Relaxed point defects in CoGe (C2/m)

Each is one defect in a periodic cell, named by the atoms that it adds and removes. Nearby atoms may have rearranged, and its site needn't be the most stable one. Unless it was free, the lattice is the bulk crystal's, which may come from another functional.

One Co vacancy (Co35Ge36, net moment 0.8 μB), relaxed in r2SCAN:
71
Lattice="-6.6 -5.5725 4.7994 6.6 -5.5725 -4.7994 -2.3874 0 14.4237" pbc="T T T"
Co 3.802 -5.572 -1.59
Ge 2.266 -7.4 -0.904
Ge 2.266 -3.744 -0.904
Co 0.007 -7.445 -0.001
Co 0.007 -3.7 -0.001
Ge 3.545 -5.572 0.876
Ge 0.562 -5.572 1.332
Ge 0.726 -9.313 1.432
Ge 0.726 -1.832 1.432
Co 2.024 -7.388 1.54
Co 2.024 -3.757 1.54
Co -0.399 -7.429 2.385
Co -0.399 -3.716 2.385
Co -2.808 -7.398 3.286
Co 3.012 -5.572 3.267
Co -2.808 -3.746 3.286
Ge -1.372 -9.287 3.422
Ge -1.372 -1.858 3.422
Ge -1.342 -5.572 3.476
Ge 1.493 -7.42 3.923
Ge -4.326 -5.572 3.862
Ge 1.493 -3.725 3.923
Co -0.758 -7.465 4.792
Co 5.006 -5.572 4.816
Co -0.758 -3.68 4.792
Co -6.5 -5.572 4.851
Ge -3.01 -7.633 5.646
Ge -3.01 -3.512 5.646
Ge 2.724 -5.572 5.7
Ge -0.233 -5.572 6.135
Ge -0.189 -9.295 6.164
Ge -0.189 -1.85 6.164
Co 1.213 -7.417 6.384
Co 1.213 -3.728 6.384
Co -1.215 -7.429 7.186
Co -6.954 -5.572 7.181
Co 4.609 -5.572 7.212
Co -1.215 -3.716 7.186
Co -3.666 -7.432 7.966
Co -3.666 -3.713 7.966
Co 2.23 -5.572 8.088
Ge -2.223 -5.572 8.215
Ge -2.167 -9.284 8.264
Ge -2.167 -1.86 8.264
Ge 0.679 -7.413 8.735
Ge -5.097 -5.572 8.726
Ge 0.679 -3.732 8.735
Co -1.625 -7.415 9.592
Co -7.387 -5.572 9.593
Co -1.625 -3.73 9.592
Ge -3.882 -7.43 10.478
Ge 1.922 -5.572 10.477
Ge -3.882 -3.715 10.478
Ge -1.033 -5.572 10.948
Ge -1.02 -9.281 10.957
Ge -1.02 -1.864 10.957
Co 0.409 -7.431 11.172
Co -5.372 -5.572 11.188
Co 0.409 -3.714 11.172
Co -2.002 -7.429 12.011
Co -7.782 -5.572 12.01
Co -2.002 -3.716 12.011
Co -4.394 -7.45 12.858
Co -4.394 -3.695 12.858
Ge -2.942 -9.299 13.097
Ge -2.981 -5.572 13.078
Ge -2.942 -1.846 13.097
Ge -5.901 -5.572 13.538
Ge -4.664 -7.435 15.3
Ge -4.664 -3.709 15.3
Co -6.18 -5.572 15.938
